Relaxed structures: amorphous SiO2/HfO2 with an oxide layer of 50% Mo and 50% Sr

Each slab has the added oxide between SiO2 below and HfO2 above. Learned potentials melted, quenched and relaxed it. DFT then relaxed only its middle, for up to 12 steps.

A slab (Hf24Mo4O112Si24Sr4), relaxed in r2SCAN:
168
Lattice="10.5 0 0 0 10.5 0 0 0 30" pbc="T T F"
O 0.84 8.941 5.294
O 9.098 7.178 5.536
O 5.346 7.885 5.613
O 3.725 9.862 5.557
O 6.382 10.398 5.748
O 8.989 4.465 5.798
O 1.665 0.791 5.861
O 8.192 1.866 5.954
O 2.261 3.598 6.025
O 4.191 5.452 5.989
O 6.791 5.821 6.014
Si 2.143 9.735 5.998
Si 9.937 8.491 6.073
Si 5.168 9.394 6.181
O 8.937 9.77 6.162
Si 8.383 5.905 6.283
Si 5.375 6.476 6.412
Si 7.77 0.373 6.462
Si 1.586 2.216 6.623
Si 9.028 3.075 6.65
O 0.037 2.566 6.829
Si 2.922 4.879 6.817
O 1.899 6.135 7.056
O 2.336 8.826 7.359
O 10.449 7.977 7.527
Si 1.474 7.513 7.836
O 5.347 9.317 7.809
O 8.534 5.994 7.908
O 2.355 1.893 8.009
O 5.153 6.781 8.009
O 7.542 0.557 8.057
O 8.458 3.424 8.148
O 3.437 4.273 8.248
Si 5.214 8.133 8.924
Si 8.52 4.809 9.018
Si 2.932 2.97 9.063
O 1.587 7.293 9.434
Si 7.251 10.224 9.468
O 6.712 8.635 9.565
O 4.187 2.253 9.777
O 9.899 5.014 9.84
O 4.075 8.168 9.992
O 7.292 4.933 10.06
O 6.131 0.595 10.218
O 1.833 3.225 10.245
O 8.644 10.405 10.271
Si 4.79 1.2 10.836
O 0.266 9.118 10.819
Si 1.216 7.841 10.908
O 3.768 10.479 11.204
O 0.233 1.308 11.263
Si 9.886 10.411 11.294
Si 10.088 5.277 11.412
Si 3.889 8.885 11.453
Si 1.129 2.641 11.646
Si 7.236 5.096 11.685
O 0.593 6.538 11.719
O 2.465 8.209 11.867
O 0.158 3.944 12.075
O 8.698 5.758 12.113
O 5.16 2.004 12.174
O 6.064 6.054 12.15
O 7.226 3.616 12.303
O 5.059 8.434 12.406
O 9.384 10.031 12.79
O 2.114 2.597 12.881
Si 6.473 2.381 13.021
O 7.438 1.141 13.239
Sr 2.57 5.171 13.28
Si 5.592 7.167 13.329
Si 8.737 0.493 14.014
O 4.372 6.472 14.087
Sr 9.184 7.701 14.066
O 6.841 7.653 14.183
O 5.909 2.926 14.438
O 9.753 1.542 14.542
O 5.2 9.821 14.741
O 0.611 9.08 15
O 8.166 9.838 15.051
O 1.228 5.956 15.182
Sr 1.338 2.131 15.342
O 3.326 4.06 15.326
Mo 4.689 3.041 15.806
O 9.098 5.783 15.755
Mo 6.413 9.409 15.833
O 3.086 8.818 16.098
O 3.913 1.576 16.19
Sr 3.916 6.452 16.523
Mo 1.464 9.156 16.517
Mo 0.105 5.663 16.569
O 6 7.947 16.823
O 0.622 3.976 16.913
O 6.32 0.252 16.967
O 1.156 0.364 17.022
O 5.556 3.987 17.008
O 0.726 7.496 17.119
O 10.086 5.776 18.494
O 4.793 5.873 18.733
O 2.126 9.101 18.739
O 10.123 2.231 18.841
O 2.078 5.751 18.807
O 4.865 2.233 18.866
O 2.108 2.292 18.882
O 7.329 2.321 18.88
O 7.291 5.761 18.857
O 7.38 9.236 18.918
O 4.865 9.286 18.857
O 10.17 9.273 18.888
Hf 6.03 4.005 19.146
Hf 6.046 0.521 19.15
Hf 0.762 0.553 19.183
Hf 0.833 3.918 19.154
Hf 6.064 7.574 19.154
Hf 0.785 7.514 19.258
Hf 8.685 2.273 20.344
Hf 3.457 5.786 20.35
Hf 3.479 9.264 20.343
Hf 3.484 2.252 20.365
Hf 8.603 5.747 20.36
Hf 8.713 9.273 20.376
O 9.822 4.092 20.496
O 4.58 0.501 20.642
O 9.811 0.532 20.637
O 4.578 4.059 20.565
O 9.792 7.418 20.579
O 4.592 7.518 20.619
O 2.052 0.461 20.767
O 7.302 0.527 20.8
O 2.05 4.028 20.812
O 7.293 4.034 20.823
O 2.063 7.505 20.829
O 7.285 7.492 20.823
O 3.195 2.259 22.497
O 8.443 2.27 22.488
O 3.196 5.764 22.495
O 8.446 5.756 22.488
O 3.193 9.261 22.496
O 8.441 9.257 22.488
O 0.669 2.263 22.683
O 5.917 2.263 22.683
O 0.672 5.764 22.688
O 5.92 5.761 22.681
O 0.666 9.263 22.682
O 5.915 9.263 22.684
Hf 1.786 0.512 22.979
Hf 7.032 0.513 22.971
Hf 1.789 4.012 22.979
Hf 7.04 4.012 22.974
Hf 1.788 7.513 22.98
Hf 7.035 7.513 22.97
Hf 4.454 2.26 24.079
Hf 9.701 2.262 24.072
Hf 4.457 5.761 24.077
Hf 9.701 5.76 24.074
Hf 4.451 9.261 24.079
Hf 9.699 9.261 24.071
O 8.409 0.513 24.436
O 3.165 4.014 24.449
O 8.412 4.014 24.449
O 8.411 7.509 24.44
O 0.35 0.512 24.5
O 3.16 0.511 24.45
O 5.603 0.512 24.503
O 0.354 4.01 24.502
O 5.607 4.011 24.501
O 0.351 7.513 24.504
O 3.163 7.514 24.452
O 5.605 7.511 24.5

A slab (Hf24Mo4O112Si24Sr4), relaxed in r2SCAN:
168
Lattice="10.5 0 0 0 10.5 0 0 0 30" pbc="T T F"
O 9.739 0.756 5.158
O 1.187 9.284 5.287
O 9.006 8.667 5.486
O 8.738 3.546 5.585
O 8.251 6.157 5.569
Si 10.173 9.781 5.744
O 2.245 6.961 5.944
O 3.973 8.956 5.887
O 6.047 0.08 6.003
Si 9.345 2.083 6.068
O 5.645 2.652 6.094
O 3.972 4.904 6.094
O 6.487 8.022 6.156
Si 2.411 8.58 6.159
Si 8.047 7.609 6.283
Si 8.325 4.835 6.506
O 3.032 2.526 6.612
Si 5.438 9.182 6.562
O 0.265 2.458 6.734
Si 4.377 3.445 6.726
Si 6.451 1.424 6.806
O 8.058 1.578 6.929
Si 2.793 5.747 6.873
O 1.712 4.614 7.345
Si 1.647 2.975 7.367
O 6.914 4.845 7.353
O 10.213 9.863 7.365
O 9.506 5.06 7.619
O 2.159 9.079 7.695
O 8.411 7.379 7.892
O 3.34 6.514 8.185
O 5.422 9.258 8.205
O 5.941 1.275 8.339
O 4.755 3.789 8.286
O 0.404 7.352 8.288
Si 0.667 8.96 8.309
Si 9.608 6.411 8.517
Si 6.05 4.673 8.734
O 1.731 2.239 8.796
Si 5.929 10.41 9.235
O 5.425 5.98 9.504
Si 3.84 6.437 9.724
O 6.897 3.832 9.844
O 0.391 9.382 9.788
O 7.371 10.068 9.902
O 10.355 3.578 9.992
O 9.433 6.068 10.062
Si 1.009 2.473 10.232
O 4.919 0.298 10.446
O 3.447 7.802 10.508
O 3.14 5.258 10.589
O 0.646 1.114 10.975
O 8.208 1.791 11.016
Sr 4.489 2.983 11.036
Si 9.95 4.833 10.97
O 2.05 3.132 11.249
Si 0.388 10.047 11.236
Si 7.945 0.211 11.314
Si 7.562 3.278 11.298
O 8.713 4.295 11.821
O 0.732 5.315 11.824
O 9.34 9.985 11.776
Si 2.235 4.682 11.875
Si 3.026 8.403 11.994
O 1.652 9.32 11.967
Si 5.067 0.11 12.108
O 6.404 3.178 12.339
O 6.702 0.023 12.373
O 4.329 9.231 12.461
O 4.364 1.359 12.76
O 3.063 4.363 13.14
O 2.868 7.211 13.053
Sr 2.585 2.209 14.46
Sr 6.405 2.229 14.585
Si 3.121 7.031 14.68
O 0.715 0.347 14.832
O 8.424 0.989 14.932
O 6.796 4.821 15.108
O 0.849 3.811 15.244
O 4.295 6.117 15.166
O 1.624 6.633 15.238
O 3.486 8.537 15.246
O 9.136 8.74 15.195
O 4.472 0.679 15.334
O 4.393 3.465 15.521
Mo 9.658 10.383 15.549
Mo 5.431 4.778 16.177
Mo 1.023 5.195 16.263
Mo 4.176 9.821 16.375
O 9.991 5.47 17.044
Sr 7.701 7.588 17.049
O 5.742 9.509 17.12
O 9.658 10.41 17.334
O 6.132 3.666 17.445
O 2.372 4.887 17.361
O 2.845 10.273 17.398
O 5.628 6.106 17.552
O 8.011 6.204 19.049
O 7.825 8.889 19.136
O 7.805 0.908 19.237
O 4.427 1.044 19.195
Hf 6.304 4.843 19.19
O 0.895 0.955 19.252
O 0.782 3.68 19.268
O 8.027 3.697 19.27
O 0.812 6.207 19.279
O 0.891 8.986 19.262
O 4.346 8.986 19.311
O 4.305 4.069 19.361
Hf 2.433 4.889 19.516
Hf 9.644 10.317 19.466
Hf 9.639 5.021 19.62
Hf 2.606 10.323 19.582
Hf 6.098 10.328 19.58
O 5.973 6.513 20.499
O 2.835 6.52 20.633
Hf 4.401 2.457 20.722
Hf 7.853 7.593 20.682
Hf 0.857 7.654 20.715
Hf 0.846 2.323 20.78
Hf 7.863 2.337 20.762
Hf 4.411 7.728 20.82
O 9.603 1.22 20.982
O 2.671 1.276 21.01
O 9.568 6.485 21.041
O 6.087 1.233 21.057
O 6.172 3.764 21.112
O 9.579 9.003 21.13
O 2.533 3.769 21.217
O 2.587 9.024 21.234
O 6.178 9.026 21.21
O 9.631 3.763 21.255
O 0.847 2.62 22.877
O 4.372 2.621 22.879
O 7.86 2.618 22.883
O 0.862 7.871 22.875
O 4.382 7.872 22.872
O 7.872 7.87 22.877
O 0.864 5.146 23.075
O 4.37 5.147 23.076
O 7.866 5.149 23.081
O 0.863 10.399 23.068
O 4.367 10.4 23.066
O 7.866 10.4 23.075
Hf 2.615 4.04 23.36
Hf 6.118 4.035 23.368
Hf 9.612 4.034 23.366
Hf 2.616 9.289 23.352
Hf 6.118 9.285 23.356
Hf 9.614 9.284 23.358
Hf 0.859 1.372 24.46
Hf 4.364 1.37 24.461
Hf 7.862 1.371 24.468
Hf 0.868 6.623 24.461
Hf 4.373 6.625 24.46
Hf 7.87 6.625 24.467
O 2.606 2.67 24.827
O 6.112 2.668 24.845
O 9.605 2.668 24.843
O 2.623 7.923 24.824
O 6.123 7.922 24.835
O 9.619 7.921 24.838
O 2.613 0.231 24.878
O 6.109 0.225 24.883
O 9.615 0.225 24.886
O 2.619 5.484 24.884
O 6.117 5.48 24.892
O 9.621 5.478 24.889

A slab (Hf24Mo4O112Si24Sr4), relaxed in r2SCAN:
168
Lattice="10.5 0 0 0 10.5 0 0 0 30" pbc="T T F"
O 8.508 2.124 5.394
O 2.84 7.321 5.444
O 8 7.351 5.404
O 0.157 7.94 5.361
O 0.565 1.267 5.548
O 5.884 2.443 5.633
O 5.411 6.386 5.609
O 2.162 9.77 5.558
O 3.276 1.653 5.764
O 7.429 4.682 5.762
O 9.048 9.944 5.759
Si 1.643 8.293 5.941
Si 9.534 1 6.027
Si 9.2 8.319 6.011
Si 7.337 3.072 6.067
Si 6.974 6.236 6.08
Si 1.981 0.748 6.173
Si 3.934 6.487 6.303
O 3.195 5.057 6.528
Si 4.66 1.943 6.583
O 4.979 0.571 7.399
O 1.437 8.235 7.538
O 9.583 1.3 7.63
O 9.196 7.953 7.613
O 7.467 2.858 7.675
O 4.41 3.12 7.672
O 7.012 6.582 7.681
O 4.149 7.168 7.745
O 1.915 0.639 7.819
Si 3.121 4.091 7.816
O 1.792 3.168 7.948
O 7.395 0.229 8.245
Si 8.22 1.629 8.433
Si 8.152 7.243 8.642
Si 5.835 0.018 8.652
Si 1.863 1.843 8.911
O 5.451 9.004 8.968
Si 4.21 8.019 9.112
Si 1.5 8.29 9.112
O 3.251 4.777 9.281
O 2.938 8.985 9.436
O 8.709 6.021 9.593
O 1.615 6.747 9.581
O 7.712 8.36 9.73
O 3.184 1.838 9.875
O 8.428 2.054 9.944
O 0.301 9.011 9.907
O 5.786 0.91 9.987
O 0.637 1.714 9.965
Si 2.851 5.954 10.293
O 4.175 6.949 10.348
Si 8.575 5.682 11.194
Si 7.648 8.44 11.346
Si 8.309 2.58 11.448
Si 3.54 2.108 11.468
O 7.986 4.179 11.489
Si 0.106 9.093 11.528
Si 5.987 0.605 11.55
Si 0.64 1.566 11.593
O 2.246 5.62 11.752
O 10.045 5.729 11.845
O 7.588 6.865 11.824
O 6.476 9.526 11.813
O 4.431 3.313 11.907
O 9.035 9.058 11.889
O 4.421 0.72 12.046
O 0.654 0.007 12.052
O 7.088 1.689 12.137
O 9.761 2.269 12.132
O 2.047 2.115 12.161
O 0.955 7.908 12.213
Si 0.93 6.287 12.491
Sr 4.057 9.317 13.79
O 0.99 5.935 14.038
Sr 5.237 3.581 14.115
O 5.566 7.538 14.371
O 5.201 1.119 14.693
O 1.441 2.758 14.734
O 7.192 5.142 14.769
O 2.293 8.051 14.816
O 3.61 5.259 14.961
O 8.383 7.725 14.984
Mo 6.913 6.84 15.256
Mo 2.268 6.193 15.524
O 1.026 0.303 15.995
O 6.564 9.666 16.182
O 3.794 10.055 16.19
Mo 5.443 0.479 16.347
Mo 1.458 2.067 16.268
O 1.271 5.157 16.508
Hf 1.979 9.043 16.615
Sr 9.041 9.743 16.643
Sr 9.287 4.883 16.707
O 6.608 1.86 16.777
O 3.095 2.391 16.931
O 0.309 7.888 16.853
O 3.036 7.166 16.976
O 0 2.738 17.101
O 6.796 6.656 17.053
O 5.021 0.738 18.381
O 2.467 9.248 18.538
O 8.566 0.847 18.589
O 8.424 3.409 18.607
O 5.207 3.289 18.699
O 8.331 8.48 18.656
O 5.175 8.553 18.742
O 0.04 9.745 18.678
O 1.553 1.511 18.892
Hf 6.839 2.017 18.876
O 9.209 5.972 18.917
Hf 10.413 7.601 18.851
Hf 3.502 2.083 19.086
Hf 6.696 7.307 19.075
Hf 3.289 7.399 19.059
Hf 10.13 2.056 19.166
O 4.732 6.053 19.203
O 1.532 6.623 19.346
Hf 8.656 9.897 20.186
Hf 1.476 10.14 20.21
O 6.787 0.552 20.298
Hf 5.208 4.502 20.306
Hf 8.574 4.611 20.267
Hf 5.085 9.883 20.254
O 3.409 0.592 20.424
O 6.918 5.794 20.374
O 3.51 3.362 20.622
O 10.187 3.405 20.609
O 10.24 0.716 20.686
O 6.907 3.26 20.674
O 10.334 8.522 20.733
O 6.847 8.556 20.732
O 3.417 8.499 20.767
O 1.611 4.491 22.38
O 5.108 4.497 22.377
O 8.609 4.492 22.375
O 1.611 9.739 22.379
O 5.109 9.746 22.375
O 8.606 9.742 22.376
O 1.608 1.962 22.571
O 5.108 1.969 22.57
O 8.61 1.965 22.572
O 1.608 7.212 22.573
O 5.109 7.219 22.576
O 8.609 7.215 22.566
Hf 3.358 3.082 22.861
Hf 6.859 3.083 22.858
Hf 10.36 3.079 22.861
Hf 3.357 8.331 22.863
Hf 6.859 8.333 22.859
Hf 10.359 8.328 22.858
Hf 1.608 0.492 23.963
Hf 5.108 0.496 23.96
Hf 8.607 0.494 23.961
Hf 1.608 5.742 23.965
Hf 5.108 5.746 23.964
Hf 8.608 5.745 23.958
O 10.358 4.449 24.332
O 3.359 4.45 24.336
O 6.859 4.451 24.332
O 3.36 9.7 24.336
O 6.859 9.701 24.334
O 10.357 9.698 24.33
O 3.358 1.642 24.387
O 6.857 1.643 24.385
O 10.358 1.64 24.39
O 3.356 6.892 24.391
O 6.861 6.893 24.386
O 10.356 6.891 24.387

A slab (Hf24Mo4O112Si24Sr4), relaxed in r2SCAN:
168
Lattice="10.5 0 0 0 10.5 0 0 0 30" pbc="T T F"
O 2.934 7.616 5.044
O 2.021 5.082 5.197
O 2.283 10.496 5.412
O 10.009 3.853 5.563
O 4.697 5.555 5.602
Si 3.159 6.142 5.728
O 1.854 2.555 5.817
O 7.084 4.106 5.818
Si 2.674 8.983 5.926
Si 1.091 3.98 5.996
O 6.705 0.15 6.176
Si 2.622 1.268 6.396
O 4.266 1.364 6.383
Si 8.585 3.684 6.409
O 9.384 10.019 6.372
Si 6.032 5.204 6.492
O 4.204 9.258 6.503
O 6.965 6.523 6.745
Si 5.177 0.056 6.783
O 8.49 2.088 6.753
O 1.292 8.655 6.757
Si 8.154 0.487 6.904
O 9.471 7.399 6.976
Si 10.236 8.835 7.168
O 2.877 6.383 7.315
O 1.141 4.42 7.562
O 8.774 4.814 7.589
Si 8.352 6.4 7.608
O 2.164 1.002 7.955
O 5.543 4.683 7.966
O 5.476 10.496 8.345
Si 2.068 5.465 8.378
O 8.065 0.122 8.482
O 10.206 9.215 8.749
O 8.139 6.786 9.17
O 3.233 4.682 9.257
O 1.093 6.399 9.256
Si 4.871 4.731 9.418
Si 2.307 1.504 9.453
Si 9.073 10.066 9.592
O 3.874 1.698 9.665
O 1.128 2.616 9.718
Si 4.913 0.435 9.825
O 5.209 6.218 10.022
O 5.598 3.65 10.372
O 4.075 9.64 10.378
O 9.598 0.825 10.469
O 1.694 0.515 10.627
Si 8.381 7.443 10.615
O 8.243 9.053 10.553
Si 0.462 1.589 10.848
Si 0.937 6.698 10.838
O 5.99 1.072 10.86
O 9.886 7.163 11.192
O 2.147 7.743 11.199
Si 5.579 6.551 11.544
Si 6.127 2.589 11.557
O 0.982 5.274 11.569
Si 3.402 8.761 11.579
O 7.223 6.851 11.663
O 4.727 7.835 12.065
O 0.357 2.531 12.152
O 7.553 2.827 12.2
O 5.073 5.358 12.502
O 2.654 3.769 12.592
Si 1.045 4.02 12.605
O 4.997 2.78 12.767
O 0.34 9.986 12.833
O 3.067 9.543 12.915
Si 4.155 4.114 13.096
O 0.12 4.315 13.854
Sr 9.02 2.192 13.951
Sr 8.871 6.034 14.071
Mo 1.383 9.786 14.189
O 3.866 4.698 14.575
Sr 4.459 8.184 14.657
O 2.349 0.675 14.807
O 1.909 8.178 14.758
O 9.664 7.72 15.345
O 6.784 7.039 15.54
O 0.05 10.156 15.531
O 8.651 4.184 15.745
O 7.948 9.884 15.724
O 5.054 10.385 15.676
O 5.816 4.267 15.991
Si 9.338 9.121 16.035
O 7.243 1.949 16.079
O 3.106 2.684 16.361
Mo 3.625 4.367 16.427
Hf 3.501 0.586 16.561
Mo 7.292 3.653 16.717
O 2.186 5.25 16.697
O 4.527 6.557 16.734
Hf 6.634 0.167 17.014
Sr 1.18 7.475 17.133
Mo 6.221 6.916 17.207
O 2.989 9.375 17.363
O 6.285 8.667 17.599
O 9.532 8.892 17.638
O 7.445 5.636 17.798
O 4.447 4.26 18.046
O 4.754 1.185 18.072
O 7.455 3.156 18.44
O 7.76 0.379 18.652
O 0.055 6.661 19.173
O 2.628 7.303 19.209
O 2.379 3.837 19.342
O 5.368 6.832 19.294
O 10.124 0.619 19.398
O 9.878 3.841 19.409
Hf 3.575 9.18 19.382
Hf 8.932 9.33 19.528
O 2.554 0.409 19.601
Hf 3.873 5.502 19.643
Hf 8.775 2.063 19.665
Hf 3.825 2.309 19.673
Hf 8.916 5.637 19.683
O 7.973 7.481 19.722
O 5.339 9.499 20.231
O 4.895 3.984 20.465
O 0.186 9.035 20.636
Hf 0.976 3.909 20.834
Hf 1.203 7.272 20.798
Hf 6.297 7.8 20.926
Hf 0.915 0.508 20.981
O 7.698 1.569 21.156
O 2.256 2.236 21.191
O 2.479 5.572 21.151
O 2.888 8.724 21.239
O 4.748 1.625 21.252
O 7.744 4.951 21.252
O 7.709 9.461 21.271
O 10.245 2.229 21.369
O 10.267 5.635 21.394
Hf 6.135 0.353 22.043
O 5.094 6.229 22.029
Hf 6.065 4.143 22.236
O 7.522 7.307 22.545
O 1.966 0.157 22.746
O 5.493 8.848 22.747
O 9.976 0.132 22.869
O 1.601 4.012 22.871
O 1.82 7.272 22.886
Hf 3.177 2.02 23.008
Hf 8.816 5.7 23.126
O 9.862 7.49 23.124
Hf 8.783 1.878 23.16
O 6.852 2.639 23.151
O 4.225 3.839 23.161
Hf 3.12 5.633 23.185
Hf 3.408 9.057 23.195
O 4.404 0.481 23.433
O 9.471 3.796 23.365
O 7.476 0.293 23.529
Hf 8.479 9 23.531
O 6.907 5.213 23.905
Hf 6.033 7.077 23.984
O 4.038 7.224 24.246
Hf 0.784 0.23 24.459
Hf 0.608 3.845 24.565
Hf 0.723 7.383 24.584
O 1.996 2.062 24.671
O 2.077 9.108 24.825
O 9.992 1.88 24.853
O 1.989 5.488 24.894
O 10.012 5.671 24.906
O 7.309 8.204 24.936
O 10.05 9.14 25.009

A slab (Hf24Mo4O112Si24Sr4), relaxed in r2SCAN:
168
Lattice="10.5 0 0 0 10.5 0 0 0 30" pbc="T T F"
O 0.076 7.246 5.138
O 2.615 6.814 5.314
O 3.907 4.44 5.718
O 7.717 6.801 5.667
O 5.443 2.107 5.804
O 1.752 9.341 5.78
O 6.523 4.466 5.855
Si 1.427 7.761 5.889
O 3.986 0.092 5.964
O 5.176 6.732 5.956
Si 3.738 6.014 6.146
Si 9.23 7.217 6.067
O 6.92 10.473 6.15
Si 5.208 3.607 6.281
O 9.103 8.836 6.253
Si 6.545 5.991 6.423
Si 5.449 0.635 6.484
Si 2.524 10.424 6.711
O 1.488 1.186 6.937
Si 8.323 10.082 6.92
O 9.348 0.839 7.122
O 9.539 5.99 7.111
O 10.342 3.313 7.151
O 1.266 7.563 7.506
Si 0.108 1.765 7.632
O 3.376 6.123 7.731
O 5.057 3.62 7.898
Si 10.142 4.735 7.932
O 5.37 0.556 8.103
O 6.45 5.825 8.074
O 2.964 9.984 8.23
O 7.96 9.428 8.347
O 1.083 5.178 8.542
Si 2.001 6.512 8.502
Si 5.653 4.68 8.961
Si 4.172 0.146 9.109
O 9.294 4.261 9.226
O 0.101 1.895 9.269
Si 8.079 8.84 9.832
O 4.334 4.987 9.873
O 6.745 4.262 10.04
O 2.443 6.905 9.983
Si 9.677 2.944 10.106
O 6.764 7.913 10.094
O 4.614 9.392 10.054
O 3.969 1.354 10.185
O 9.356 7.876 10.168
O 8.284 2.264 10.559
Si 3.505 5.995 10.828
O 8.097 10.1 10.837
Si 5.435 8.328 10.904
Si 7.164 3.244 11.2
O 4.669 6.984 11.358
O 10.35 3.512 11.495
Si 4.414 1.765 11.71
O 5.868 2.475 11.675
Si 9.778 7.603 11.743
O 2.092 0.094 11.899
O 2.704 5.244 11.995
O 0.766 8.102 11.981
O 9.573 6.043 12.116
O 3.334 2.763 12.379
O 7.931 4.106 12.374
O 5.92 8.79 12.373
Si 8.605 10.079 12.407
Si 9.535 4.504 12.565
O 9.963 0.293 12.7
O 8.684 8.417 12.66
O 4.687 0.558 12.761
Mo 1.728 9.372 13.075
Si 3.325 4.255 13.17
O 7.365 0.204 13.279
Sr 0.982 1.981 13.261
O 3.15 8.476 13.313
Si 5.861 10.107 13.31
Sr 6.44 6.266 13.477
O 4.735 4.771 13.606
O 10.166 4.215 14.003
O 2.208 3.961 14.324
O 1.84 0.1 14.55
O 0.268 8.695 14.454
O 5.544 9.579 14.792
O 7.15 4.537 14.999
O 1.626 6.419 15.36
O 5.71 2.053 15.468
Mo 0.891 4.936 15.575
Mo 0.523 9.456 16.048
Sr 3.804 0.499 16.138
Mo 6.664 3.352 16.148
O 10.369 0.583 16.372
O 9.851 5.436 16.372
O 7.559 7.274 16.434
Hf 6.674 9.01 16.353
O 8.209 2.733 16.835
O 2.139 9.316 16.769
O 7.975 10.263 16.805
O 1.654 4.208 17.06
O 10.13 8.296 17.115
O 5.629 4.133 17.386
O 5.24 9.443 17.553
Hf 8.936 6.681 17.797
Hf 8.798 1.136 17.977
O 0.187 5.719 18.915
O 7.123 6.047 18.883
O 3.68 0.854 18.965
O 6.987 0.915 18.988
O 3.484 6.034 19.029
O 10.355 0.478 19.056
Hf 1.943 4.624 19.137
Sr 1.85 9.692 19.135
Hf 5.358 4.883 19.292
Hf 5.383 10.064 19.47
O 3.76 3.614 19.625
O 9.069 7.697 19.578
O 8.925 2.577 19.657
O 1.418 2.94 20.074
O 3.965 8.812 20.084
O 6.698 8.862 20.28
O 6.314 3.634 20.4
Hf 3.364 1.896 20.601
Hf 7.265 7.067 20.649
Hf 10.452 1.629 20.668
Hf 7.228 1.947 20.709
Hf 0.017 6.742 20.668
Hf 3.34 7.13 20.744
O 1.51 8.034 20.669
O 5.319 6.158 21.024
O 5.268 0.922 21.119
O 1.792 5.554 21.105
O 1.802 0.66 21.191
O 8.765 0.675 21.339
O 8.796 5.839 21.315
O 0.045 7.064 22.849
O 3.528 7.064 22.85
O 7.039 7.058 22.846
O 0.042 1.817 22.868
O 3.533 1.816 22.867
O 7.039 1.812 22.865
O 7.041 9.784 23.044
O 0.041 4.534 23.06
O 3.541 4.535 23.061
O 7.04 4.53 23.051
O 0.043 9.788 23.05
O 3.539 9.789 23.05
Hf 1.791 0.408 23.348
Hf 5.291 0.402 23.343
Hf 8.792 0.402 23.343
Hf 5.291 5.646 23.334
Hf 8.79 5.645 23.334
Hf 1.79 5.652 23.339
Hf 0.042 8.312 24.435
Hf 3.539 8.313 24.436
Hf 7.041 8.31 24.43
Hf 0.04 3.065 24.455
Hf 3.54 3.065 24.454
Hf 7.04 3.063 24.451
O 1.79 1.769 24.83
O 5.291 1.767 24.82
O 8.79 1.765 24.823
O 1.789 7.019 24.814
O 5.289 7.018 24.801
O 8.792 7.015 24.802
O 1.79 4.214 24.873
O 5.294 4.211 24.873
O 8.787 4.21 24.872
O 1.791 9.462 24.867
O 5.293 9.458 24.862
O 8.789 9.455 24.86
